Relaxed structures: P42/mnm SnO2(100) on I41/amd CaCrO4(100)

6 cells of SnO2(100) on 2 of CaCrO4(100), with [001] along [001]; the film is strained by +1.2% and −2.4% in the plane and +0.4% along its normal. The learned potential PET-MAD placed the film on the substrate, for up to three pairs of terminations. DFT then relaxed up to 6 Å on each side of the interface, with the rest of the substrate held and the rest of the film rigid, and the same atoms of each slab alone.

The interface (20 Ca, 20 Cr, 176 O and 48 Sn atoms), relaxed in r2SCAN+rVV10:
264
Lattice="6.2562 0 0 0 14.4345 0 0 0 50.4" pbc="T T F"
O 2.572 3.602 6.714
O 2.122 7.202 6.713
O 2.572 10.819 6.714
O 2.122 14.42 6.713
O 4.175 1.289 7.887
O 0.521 2.297 7.891
Cr 1.538 3.598 7.944
O 0.517 4.896 7.901
O 4.177 5.907 7.904
Cr 3.156 7.206 7.943
O 4.175 8.507 7.887
O 0.521 9.514 7.891
Cr 1.538 10.815 7.944
O 0.517 12.114 7.901
O 4.177 13.124 7.904
Cr 3.156 14.424 7.943
Ca 4.638 3.598 8.063
Ca 0.053 7.207 8.063
Ca 4.638 10.815 8.063
Ca 0.053 14.424 8.063
O 2.506 3.594 9.283
O 2.188 7.212 9.283
O 2.506 10.811 9.283
O 2.188 14.43 9.283
O 5.704 0.003 10.292
O 5.249 3.6 10.292
O 5.704 7.22 10.292
O 5.249 10.817 10.292
Cr 4.701 -0.001 11.591
O 3.702 1.297 11.595
O 0.99 2.306 11.602
Ca 3.116 3.607 11.57
Cr 6.25 3.605 11.592
O 0.987 4.906 11.592
O 3.708 5.914 11.591
Ca 1.578 7.215 11.569
Cr 4.701 7.216 11.591
O 3.702 8.514 11.595
O 0.99 9.523 11.602
Ca 3.116 10.824 11.57
Cr 6.25 10.822 11.592
O 0.987 12.124 11.592
O 3.708 13.132 11.591
Ca 1.578 14.433 11.569
O 5.702 0 12.885
O 5.247 3.609 12.885
O 5.702 7.217 12.885
O 5.247 10.826 12.885
O 2.119 0 13.875
O 2.574 3.609 13.875
O 2.119 7.217 13.875
O 2.574 10.826 13.875
Ca 0 0 15.184
Cr 3.128 0 15.184
O 4.138 1.309 15.184
O 0.554 2.299 15.184
Cr 1.564 3.609 15.184
Ca 4.692 3.609 15.184
O 0.554 4.918 15.184
O 4.138 5.908 15.184
Ca 0 7.217 15.184
Cr 3.128 7.217 15.184
O 4.138 8.527 15.184
O 0.554 9.516 15.184
Cr 1.564 10.826 15.184
Ca 4.692 10.826 15.184
O 0.554 12.135 15.184
O 4.138 13.125 15.184
O 2.119 0 16.494
O 2.574 3.609 16.494
O 2.119 7.217 16.494
O 2.574 10.826 16.494
O 5.702 0 17.483
O 5.247 3.609 17.483
O 5.702 7.217 17.483
O 5.247 10.826 17.483
O 3.674 5.904 18.734
Ca 1.531 7.225 18.747
Cr 4.731 0.007 18.806
O 3.715 1.297 18.818
O 0.995 2.294 18.784
Ca 3.108 3.613 18.807
Cr 6.234 3.583 18.79
O 0.97 4.885 18.835
Cr 4.678 7.203 18.768
O 3.698 8.517 18.757
O 0.969 9.54 18.805
Ca 3.131 10.818 18.768
Cr 6.244 10.851 18.784
O 1.009 12.139 18.766
O 3.732 13.143 18.821
Ca 1.598 14.422 18.797
O 5.748 0.02 20.1
O 5.214 3.543 20.078
O 5.663 7.175 20.07
O 5.236 10.896 20.073
O 2.179 7.289 20.931
O 2.557 10.759 21.043
O 2.603 3.549 21.206
O 2.185 14.326 21.169
O 0.333 9.451 22.014
O 0.435 4.886 22.148
O 4.065 5.832 22.219
Cr 3.159 7.21 22.24
Cr 1.445 10.617 22.243
Ca 4.636 3.565 22.337
O 4.345 13.063 22.3
O 4.198 1.199 22.401
O 0.537 2.342 22.389
Cr 1.486 3.673 22.408
Ca 0.009 7.133 22.407
O 4.25 8.444 22.352
Ca 4.565 10.745 22.414
O 0.625 12.013 22.424
Cr 3.276 14.293 22.394
Ca 0.168 14.42 22.452
O 2.111 7.332 23.455
O 2.334 10.146 23.549
O 2.387 14.138 23.787
O 2.261 3.918 23.852
O 0.489 1.232 24.721
O 0.456 6.127 24.765
O 3.864 6.226 24.884
O 4.075 11.248 24.86
O 3.83 1.715 25.051
O 0.667 11.436 25.11
Sn 2.2 0.795 25.74
Sn 2.176 5.554 25.652
Sn 2.34 10.562 25.71
Sn 5.31 0.796 26.013
Sn 5.305 5.534 26.027
Sn 5.468 10.477 26.036
O 0.768 9.286 26.599
O 3.812 9.356 26.637
O 0.681 4.488 26.721
O 3.712 4.465 26.726
O 3.756 14.085 26.673
O 0.685 14.173 26.772
O 2.18 2.144 27.341
O 2.226 6.967 27.255
O 5.373 2.19 27.43
O 5.364 7.014 27.366
O 2.287 11.794 27.381
O 5.375 11.8 27.51
Sn 3.759 3.137 28.25
Sn 0.698 7.973 28.208
Sn 3.776 7.979 28.199
Sn 0.676 3.168 28.293
Sn 0.711 12.795 28.27
Sn 3.803 12.803 28.296
O 5.369 8.96 29.111
O 2.233 4.086 29.224
O 5.341 4.129 29.166
O 2.24 8.923 29.161
O 2.248 13.734 29.217
O 5.377 13.769 29.176
O 0.674 1.702 29.722
O 3.796 1.685 29.693
O 0.677 6.507 29.679
O 3.797 6.516 29.681
O 0.685 11.328 29.716
O 3.8 11.331 29.732
Sn 2.238 0.774 30.64
Sn 5.366 0.774 30.64
Sn 2.238 5.585 30.64
Sn 5.366 5.585 30.64
Sn 2.238 10.397 30.64
Sn 5.366 10.397 30.64
O 0.673 4.705 31.624
O 3.802 4.705 31.624
O 0.673 9.516 31.624
O 3.802 9.516 31.624
O 0.673 14.328 31.624
O 3.802 14.328 31.624
O 2.238 2.3 32.038
O 5.366 2.3 32.038
O 2.238 7.112 32.038
O 5.366 7.112 32.038
O 2.238 11.923 32.038
O 5.366 11.923 32.038
Sn 0.674 3.179 33.023
Sn 3.802 3.179 33.023
Sn 0.674 7.991 33.023
Sn 3.802 7.991 33.023
Sn 0.674 12.802 33.023
Sn 3.802 12.802 33.023
O 2.239 4.061 34.007
O 5.367 4.061 34.007
O 2.239 8.873 34.007
O 5.367 8.873 34.007
O 2.239 13.684 34.007
O 5.367 13.684 34.007
O 0.674 1.654 34.423
O 3.802 1.654 34.423
O 0.674 6.466 34.423
O 3.802 6.466 34.423
O 0.674 11.277 34.423
O 3.802 11.277 34.423
Sn 2.238 0.774 35.408
Sn 5.366 0.774 35.408
Sn 2.238 5.585 35.408
Sn 5.366 5.585 35.408
Sn 2.238 10.397 35.408
Sn 5.366 10.397 35.408
O 0.673 4.705 36.393
O 3.802 4.705 36.393
O 0.673 9.516 36.393
O 3.802 9.516 36.393
O 0.673 14.328 36.393
O 3.802 14.328 36.393
O 2.238 2.3 36.806
O 5.366 2.3 36.806
O 2.238 7.112 36.806
O 5.366 7.112 36.806
O 2.238 11.923 36.806
O 5.366 11.923 36.806
Sn 0.674 3.179 37.792
Sn 3.802 3.179 37.792
Sn 0.674 7.991 37.792
Sn 3.802 7.991 37.792
Sn 0.674 12.802 37.792
Sn 3.802 12.802 37.792
O 2.239 4.09 38.744
O 5.367 4.09 38.744
O 2.239 8.901 38.744
O 5.367 8.901 38.744
O 2.239 13.713 38.744
O 5.367 13.713 38.744
O 0.673 1.693 39.23
O 3.801 1.693 39.23
O 0.673 6.505 39.23
O 3.801 6.505 39.23
O 0.673 11.316 39.23
O 3.801 11.316 39.23
Sn 2.237 0.765 40.175
Sn 5.365 0.765 40.175
Sn 2.237 5.577 40.175
Sn 5.365 5.577 40.175
Sn 2.237 10.388 40.175
Sn 5.365 10.388 40.175
O 0.672 4.614 41.09
O 3.8 4.614 41.09
O 0.672 9.425 41.09
O 3.8 9.425 41.09
O 0.672 14.237 41.09
O 3.8 14.237 41.09
O 2.238 2.132 41.7
O 5.366 2.132 41.7
O 2.238 6.944 41.7
O 5.366 6.944 41.7
O 2.238 11.755 41.7
O 5.366 11.755 41.7
Sn 0.673 3.23 42.583
Sn 3.801 3.23 42.583
Sn 0.673 8.041 42.583
Sn 3.801 8.041 42.583
Sn 0.673 12.853 42.583
Sn 3.801 12.853 42.583
O 2.237 3.817 43.647
O 5.365 3.817 43.647
O 2.237 8.629 43.647
O 5.365 8.629 43.647
O 2.237 13.44 43.647
O 5.365 13.44 43.647

The strained slab of P42/mnm SnO2(100) alone (96 O and 48 Sn atoms), relaxed in r2SCAN+rVV10:
144
Lattice="6.2562 0 0 0 14.4345 0 0 0 32" pbc="T T F"
O 0.674 1.438 6.581
O 3.802 1.438 6.581
O 0.674 6.249 6.581
O 3.802 6.249 6.581
O 0.674 11.06 6.581
O 3.802 11.061 6.581
Sn 2.238 0.839 7.639
Sn 5.366 0.839 7.639
Sn 2.238 5.651 7.64
Sn 5.366 5.651 7.639
Sn 2.238 10.462 7.64
Sn 5.366 10.462 7.64
O 0.674 4.54 8.513
O 3.803 4.54 8.513
O 0.674 9.352 8.513
O 3.803 9.352 8.513
O 0.674 14.163 8.513
O 3.803 14.163 8.513
O 2.239 2.214 9.133
O 5.367 2.214 9.133
O 2.239 7.025 9.133
O 5.367 7.025 9.133
O 2.239 11.837 9.133
O 5.367 11.837 9.133
Sn 0.675 3.184 10.043
Sn 3.803 3.184 10.043
Sn 0.675 7.995 10.043
Sn 3.803 7.995 10.043
Sn 0.675 12.807 10.043
Sn 3.803 12.807 10.043
O 2.239 4.113 10.987
O 5.367 4.113 10.987
O 2.239 8.925 10.987
O 5.367 8.925 10.987
O 2.239 13.736 10.987
O 5.367 13.736 10.987
O 0.675 1.7 11.474
O 3.803 1.7 11.474
O 0.675 6.512 11.474
O 3.803 6.512 11.474
O 0.675 11.323 11.474
O 3.803 11.323 11.474
Sn 2.239 0.785 12.424
Sn 5.367 0.785 12.424
Sn 2.239 5.597 12.424
Sn 5.367 5.597 12.424
Sn 2.239 10.409 12.424
Sn 5.367 10.409 12.424
O 0.675 4.716 13.408
O 3.803 4.716 13.408
O 0.675 9.528 13.408
O 3.803 9.528 13.408
O 0.675 14.339 13.408
O 3.803 14.339 13.408
O 2.24 2.312 13.822
O 5.368 2.312 13.822
O 2.24 7.123 13.822
O 5.368 7.123 13.822
O 2.24 11.935 13.822
O 5.368 11.935 13.822
Sn 0.675 3.191 14.808
Sn 3.804 3.191 14.808
Sn 0.675 8.002 14.808
Sn 3.804 8.002 14.808
Sn 0.675 12.814 14.808
Sn 3.804 12.814 14.808
O 2.24 4.073 15.791
O 5.368 4.073 15.791
O 2.24 8.884 15.791
O 5.368 8.884 15.791
O 2.24 13.696 15.791
O 5.368 13.696 15.791
O 0.675 1.666 16.207
O 3.804 1.666 16.207
O 0.675 6.477 16.207
O 3.804 6.477 16.207
O 0.675 11.289 16.207
O 3.804 11.289 16.207
Sn 2.239 0.785 17.192
Sn 5.367 0.785 17.192
Sn 2.239 5.597 17.192
Sn 5.367 5.597 17.192
Sn 2.239 10.409 17.192
Sn 5.367 10.409 17.192
O 0.675 4.716 18.177
O 3.803 4.716 18.177
O 0.675 9.528 18.177
O 3.803 9.528 18.177
O 0.675 14.339 18.177
O 3.803 14.339 18.177
O 2.24 2.312 18.59
O 5.368 2.312 18.59
O 2.24 7.123 18.59
O 5.368 7.123 18.59
O 2.24 11.935 18.59
O 5.368 11.935 18.59
Sn 0.675 3.191 19.576
Sn 3.804 3.191 19.576
Sn 0.675 8.002 19.576
Sn 3.804 8.002 19.576
Sn 0.675 12.814 19.576
Sn 3.804 12.814 19.576
O 2.24 4.101 20.528
O 5.368 4.101 20.528
O 2.24 8.913 20.528
O 5.368 8.913 20.528
O 2.24 13.724 20.528
O 5.368 13.724 20.528
O 0.674 1.705 21.014
O 3.802 1.705 21.014
O 0.674 6.516 21.014
O 3.802 6.516 21.014
O 0.674 11.328 21.014
O 3.802 11.328 21.014
Sn 2.238 0.777 21.959
Sn 5.366 0.777 21.959
Sn 2.238 5.588 21.959
Sn 5.366 5.588 21.959
Sn 2.238 10.4 21.959
Sn 5.366 10.4 21.959
O 0.673 4.625 22.874
O 3.802 4.625 22.874
O 0.673 9.437 22.874
O 3.802 9.437 22.874
O 0.673 14.248 22.874
O 3.802 14.248 22.874
O 2.239 2.144 23.484
O 5.367 2.144 23.484
O 2.239 6.955 23.484
O 5.367 6.955 23.484
O 2.239 11.767 23.484
O 5.367 11.767 23.484
Sn 0.674 3.241 24.367
Sn 3.802 3.241 24.367
Sn 0.674 8.053 24.367
Sn 3.802 8.053 24.367
Sn 0.674 12.864 24.367
Sn 3.802 12.864 24.367
O 2.238 3.829 25.431
O 5.366 3.829 25.431
O 2.238 8.64 25.431
O 5.366 8.64 25.431
O 2.238 13.452 25.431
O 5.366 13.452 25.431
